Relaxed crystal structures

Pd4InSb3 (Imm2), relaxed in r2SCAN+rVV10:
{"group": "Imm2", "cell": {"a": 4.075, "b": 11.312, "c": 6.973}, "sites": [["Pd", "4d", 0, 0.1244, 0], ["Pd", "4d", 0, 0.3729, 0.017], ["In", "2a", 0, 0, 0.347], ["Sb", "2b", 0, 0.5, 0.3417], ["Sb", "4d", 0, 0.2606, 0.6738]]}

PdSbSe (P213), relaxed in r2SCAN+rVV10:
{"group": "P2_13", "cell": {"a": 6.358}, "sites": [["Pd", "4a", 0.9977, 0.9977, 0.9977], ["Sb", "4a", 0.6225, 0.6225, 0.6225], ["Se", "4a", 0.3822, 0.3822, 0.3822]]}

Cs2Pd3PtSb4 (P2), relaxed in r2SCAN+rVV10:
{"group": "P2", "cell": {"a": 6.067, "b": 7.205, "c": 7.148, "beta": 109.27}, "sites": [["Cs", "1d", 0.5, 0, 0.5], ["Cs", "1b", 0, 0.4954, 0.5], ["Pt", "1a", 0, 0.2998, 0], ["Pd", "1a", 0, 0.6998, 0], ["Pd", "1c", 0.5, 0.7973, 0], ["Pd", "1c", 0.5, 0.1966, 0], ["Sb", "2e", 0.8769, -0.0013, 0.159], ["Sb", "2e", 0.3754, 0.497, 0.1587]]}

Cs2Pd7Sb2 (P321), relaxed in r2SCAN+rVV10:
{"group": "P321", "cell": {"a": 4.784, "c": 15.658}, "sites": [["Pd", "3e", 0.3349, 0, 0], ["Sb", "2c", 0, 0, 0.1421], ["Pd", "2d", "1/3", "2/3", 0.1465], ["Pd", "2d", "1/3", "2/3", 0.8431], ["Cs", "2d", "1/3", "2/3", 0.3411]]}

K2Pd7Sb2 (P321), relaxed in r2SCAN+rVV10:
{"group": "P321", "cell": {"a": 4.754, "c": 14.627}, "sites": [["Pd", "3e", 0.3349, 0, 0], ["Sb", "2c", 0, 0, 0.154], ["Pd", "2d", "1/3", "2/3", 0.1563], ["Pd", "2d", "1/3", "2/3", 0.8299], ["K", "2d", "1/3", "2/3", 0.3565]]}

CsPd4Sb4 (P2/m), relaxed in r2SCAN+rVV10:
{"group": "P2/m", "cell": {"a": 5.823, "b": 7.29, "c": 7.187, "beta": 107.37}, "sites": [["Cs", "1g", 0.5, 0, 0.5], ["Pd", "2i", 0, 0.3026, 0], ["Pd", "2j", 0.5, 0.201, 0], ["Sb", "2m", 0.8775, 0, 0.1545], ["Sb", "2n", 0.3801, 0.5, 0.1643]]}

CsPdSb (P4/nmm), relaxed in r2SCAN+rVV10:
{"group": "P4/nmm", "origin": 2, "cell": {"a": 4.783, "c": 8.377}, "sites": [["Pd", "2a", 0.75, 0.25, 0], ["Sb", "2c", 0.25, 0.25, 0.1409], ["Cs", "2c", 0.25, 0.25, 0.6503]]}

CsSrPd3Sb3 (C2/m), relaxed in r2SCAN+rVV10:
{"group": "C2/m", "cell": {"a": 6.588, "b": 6.804, "c": 18.787, "beta": 91.99}, "sites": [["Sb", "4g", 0, 0.2479, 0], ["Pd", "4i", 0.7514, 0, 0.0704], ["Sr", "4i", 0.2547, 0, 0.1407], ["Sb", "4i", 0.7754, 0, 0.211], ["Pd", "8j", 0.0005, 0.2845, 0.2755], ["Sb", "4i", 0.224, 0, 0.3398], ["Cs", "4i", 0.7442, 0, 0.4333]]}

CsSrPd3Sb3 (C2/m), relaxed in r2SCAN:
{"group": "C2/m", "cell": {"a": 6.632, "b": 6.853, "c": 19.033, "beta": 91.97}, "sites": [["Sb", "4g", 0, 0.2483, 0], ["Pd", "4i", 0.752, 0, 0.0693], ["Sr", "4i", 0.2543, 0, 0.139], ["Sb", "4i", 0.7755, 0, 0.209], ["Pd", "8j", 0.0003, 0.2851, 0.2724], ["Sb", "4i", 0.2233, 0, 0.3353], ["Cs", "4i", 0.7441, 0, 0.4287]]}

CsSrPd3Sb3 (Pmmm), relaxed in r2SCAN+rVV10:
{"group": "Pmmm", "cell": {"a": 4.795, "b": 4.692, "c": 19.497}, "sites": [["Cs", "1a", 0, 0, 0], ["Sb", "2t", 0.5, 0.5, 0.0772], ["Pd", "2s", 0.5, 0, 0.1386], ["Sr", "2r", 0, 0.5, 0.1987], ["Sb", "2s", 0.5, 0, 0.2697], ["Pd", "2q", 0, 0, 0.329], ["Pd", "2t", 0.5, 0.5, 0.3337], ["Sb", "2r", 0, 0.5, 0.3925], ["Cs", "1d", 0.5, 0, 0.5]]}

CsSrPd3Sb3 (C2/m), relaxed in r2SCAN+rVV10:
{"group": "C2/m", "cell": {"a": 6.414, "b": 6.894, "c": 19.253, "beta": 92.33}, "sites": [["Pd", "4g", 0, 0.2117, 0], ["Sb", "4i", 0.7195, 0, 0.0631], ["Sr", "4i", 0.2516, 0, 0.1384], ["Sb", "4i", 0.7878, 0, 0.2169], ["Pd", "8j", 0.0021, 0.2903, 0.2757], ["Sb", "4i", 0.2218, 0, 0.3408], ["Cs", "4i", 0.743, 0, 0.4331]]}
